Relaxed crystal structures

K2NbO3Cl (Aem2), relaxed in r2SCAN+rVV10:
{"group": "Aem2", "cell": {"a": 14.649, "b": 5.688, "c": 5.693}, "sites": [["Nb", "4c", 0.219, 0.25, 0.02], ["O", "4c", 0.0956, 0.25, 1.0049], ["O", "8d", 0.2327, 0.0001, 0.2478], ["K", "4c", 0.0885, 0.25, 0.5133], ["K", "4c", 0.3727, 0.25, 0.5049], ["Cl", "4c", 0.4083, 0.25, 0.0034]]}

K2AgNbO4 (Amm2), relaxed in r2SCAN+rVV10:
{"group": "Amm2", "cell": {"a": 7.933, "b": 5.664, "c": 5.668}, "sites": [["Nb", "2a", 0, 0, 0.018], ["O", "4d", 0, 0.2502, 0.2518], ["O", "4c", 0.2478, 0, 1.0046], ["Ag", "2b", 0.5, 0, 0.0051], ["K", "4c", 0.2419, 0, 0.5098]]}

K2AuNbO4 (Amm2), relaxed in r2SCAN+rVV10:
{"group": "Amm2", "cell": {"a": 7.863, "b": 5.66, "c": 5.663}, "sites": [["Nb", "2a", 0, 0, 0.018], ["O", "4d", 0, 0.2505, 0.2518], ["O", "4c", 0.2495, 0, 0.0058], ["Au", "2b", 0.5, 0, 0.006], ["K", "4c", 0.2487, 0, 0.5099]]}

K2HgTiO4 (Amm2), relaxed in r2SCAN+rVV10:
{"group": "Amm2", "cell": {"a": 8.005, "b": 5.598, "c": 5.627}, "sites": [["Ti", "2a", 0, 0, 0.02], ["O", "4d", 0, 0.2439, 0.2307], ["O", "4c", 0.2573, 0, -0.0146], ["Hg", "2b", 0.5, 0, -0.0039], ["K", "4c", 0.2211, 0, 0.4975]]}

Na2HgTiO4 (Amm2), relaxed in r2SCAN+rVV10:
{"group": "Amm2", "cell": {"a": 7.963, "b": 5.391, "c": 5.392}, "sites": [["Ti", "2a", 0, 0, 0.02], ["O", "4d", 0, 0.2497, 0.2595], ["O", "4c", 0.2562, 0, 0.0054], ["Hg", "2b", 0.5, 0, 0.0124], ["Na", "4c", 0.1869, 0, 0.5169]]}

K3NbWO7 (Cm), relaxed in r2SCAN:
{"group": "Cm", "cell": {"a": 5.672, "b": 5.646, "c": 11.101, "beta": 104.84}, "sites": [["O", "2a", 0.995, 0, 0], ["K", "2a", 0.5291, 0, 0.0225], ["Nb", "2a", 0.1237, 0, 0.2144], ["O", "4b", 0.3493, 0.2493, 0.1982], ["O", "2a", 0.1953, 0, 0.3843], ["K", "2a", 0.7103, 0, 0.3983], ["W", "2a", 0.966, 0, 0.8285], ["O", "4b", 0.175, 0.2431, 0.8287], ["O", "2a", 0.8216, 0, 0.6597], ["K", "2a", 0.3395, 0, 0.6334]]}

K3NbWO7 (Cmc21), relaxed in r2SCAN:
{"group": "Cmc2_1", "cell": {"a": 5.648, "b": 21.291, "c": 5.673}, "sites": [["W", "4a", 0, 0.3436, 0.025], ["Nb", "4a", 0, 0.1536, 0.0303], ["O", "4a", 0, 0.2531, 0.9885], ["O", "8b", 0.2429, 0.342, 0.2406], ["O", "8b", 0.2485, 0.3418, 0.7499], ["O", "4a", 0, 0.4292, 0.9873], ["O", "4a", 0, 0.0678, 0.992], ["K", "4a", 0, 0.25, 0.5114], ["K", "4a", 0, 0.4413, 0.5099], ["K", "4a", 0, 0.0592, 0.5113]]}

K3NbWO7 (Cmc21), relaxed in r2SCAN+rVV10:
{"group": "Cmc2_1", "cell": {"a": 5.62, "b": 21.192, "c": 5.639}, "sites": [["W", "4a", 0, 0.344, 0.024], ["Nb", "4a", 0, 0.1532, 0.0286], ["O", "4a", 0, 0.2529, 0.9907], ["O", "8b", 0.244, 0.3421, 0.2427], ["O", "8b", 0.2474, 0.3421, 0.7517], ["O", "4a", 0, 0.4301, 0.9903], ["O", "4a", 0, 0.067, 0.9935], ["K", "4a", 0, 0.25, 0.5111], ["K", "4a", 0, 0.4416, 0.5097], ["K", "4a", 0, 0.0591, 0.511]]}

K3NbMoO7 (Cmc21), relaxed in r2SCAN:
{"group": "Cmc2_1", "cell": {"a": 5.702, "b": 21.07, "c": 5.746}, "sites": [["Mo", "4a", 0, 0.3435, 0.033], ["Nb", "4a", 0, 0.1535, 0.0364], ["O", "4a", 0, 0.2535, 0.9816], ["O", "8b", 0.2404, 0.3418, 0.238], ["O", "8b", 0.2519, 0.3419, 0.7464], ["O", "4a", 0, 0.4284, 0.9814], ["O", "4a", 0, 0.0672, 0.9847], ["K", "4a", 0, 0.25, 0.5138], ["K", "4a", 0, 0.4402, 0.5139], ["K", "4a", 0, 0.06, 0.5119]]}

K3NbWO7 (Pnnm), relaxed in r2SCAN+rVV10:
{"group": "Pnnm", "cell": {"a": 21.198, "b": 5.639, "c": 5.619}, "sites": [["W", "4g", 0.344, 0.2708, 0], ["Nb", "4g", 0.1532, 0.2753, 0], ["O", "4g", 0.2529, 0.2376, 0], ["O", "8h", 0.3421, 0.4895, 0.2441], ["O", "8h", 0.342, -0.0015, 0.2474], ["O", "4g", 0.4301, 0.2374, 0], ["O", "4g", 0.067, 0.2403, 0], ["K", "4g", 0.2501, 0.7578, 0], ["K", "4g", 0.4416, 0.7567, 0], ["K", "4g", 0.0591, 0.7568, 0]]}

K3NbWO7 (P21/m), relaxed in r2SCAN+rVV10:
{"group": "P2_1/m", "cell": {"a": 5.586, "b": 5.716, "c": 11.884, "beta": 101.45}, "sites": [["Nb", "2e", 0.2463, 0.25, 0.9816], ["O", "2a", 0, 0, 0], ["O", "2b", 0.5, 0, 0], ["O", "2e", 0.1861, 0.25, 0.8276], ["O", "2e", 0.3462, 0.25, 0.1857], ["W", "2e", 0.428, 0.25, 0.3418], ["O", "2e", 0.7531, 0.25, 0.3792], ["O", "4f", 0.298, 0.502, 0.39], ["K", "2e", 0.84, 0.25, 0.1693], ["K", "2e", 0.6885, 0.25, 0.8197], ["K", "2e", 0.096, 0.25, 0.579]]}
